Relaxed surfaces of ThSnPd (F-43m)

Miller indices refer to the conventional cell with roughly a = 6.8 Å. A slab's termination, or an adsorbate's site, needn't be the most stable one. Unless it was free, the lattice is the bulk crystal's, which may come from another functional.

A (100) slab (6 Pd, 6 Sn and 6 Th atoms), relaxed in r2SCAN:
18
Lattice="6.779 0 0 0 6.779 0 0 0 25.7885" pbc="T T F"
Pd 1.695 5.084 8.363
Sn 3.441 0.049 9.49
Sn 6.727 3.341 9.49
Th 6.715 0.064 9.559
Th 3.454 3.326 9.559
Pd 1.695 1.695 11.234
Pd 5.084 5.084 11.242
Th 3.383 0 12.894
Sn 6.77 0 12.894
Th 0.007 3.39 12.894
Sn 3.398 3.39 12.894
Pd 5.084 1.695 14.547
Pd 1.695 5.084 14.554
Th 3.454 3.453 16.23
Th 6.715 6.715 16.23
Sn 6.727 3.438 16.298
Sn 3.441 6.73 16.298
Pd 1.695 1.695 17.426

A (100) slab with CO added as an adsorbate (1 C, 1 O, 6 Pd, 6 Sn and 6 Th atoms), relaxed in r2SCAN with the first 11 atoms held:
20
Lattice="6.779 0 0 0 6.779 0 0 0 25.7885" pbc="T T F"
Pd 1.695 5.084 7.113
Sn 3.441 0.049 8.24
Sn 6.727 3.341 8.24
Th 6.715 0.064 8.309
Th 3.454 3.326 8.309
Pd 1.695 1.695 9.984
Pd 5.084 5.084 9.992
Th 3.383 0 11.644
Sn 6.77 0 11.644
Th 0.007 3.39 11.644
Sn 3.398 3.39 11.644
Pd 5.106 1.679 13.318
Pd 1.678 5.106 13.329
Sn 3.324 0.044 14.942
Sn 0.043 3.321 14.942
Th 3.552 3.551 15.122
Th 6.676 6.678 15.147
Pd 1.723 1.722 16.289
C 5 4.996 16.347
O 5.74 5.735 17.061

A (100) slab with CO added as an adsorbate (1 C, 1 O, 6 Pd, 6 Sn and 6 Th atoms), relaxed in r2SCAN with the first 11 atoms held:
20
Lattice="6.779 0 0 0 6.779 0 0 0 25.7885" pbc="T T F"
Pd 1.695 5.084 7.113
Sn 3.441 0.049 8.24
Sn 6.727 3.341 8.24
Th 6.715 0.064 8.309
Th 3.454 3.326 8.309
Pd 1.695 1.695 9.984
Pd 5.084 5.084 9.992
Th 3.383 0 11.644
Sn 6.77 0 11.644
Th 0.007 3.39 11.644
Sn 3.398 3.39 11.644
Pd 5.095 1.681 13.303
Pd 1.676 5.097 13.314
Sn 6.765 3.386 15.028
Th 3.519 3.519 15.019
Th 6.69 6.692 14.987
Sn 3.399 6.756 15.022
Pd 1.79 1.776 16.268
C 2.818 2.808 17.7
O 2.866 2.862 18.849
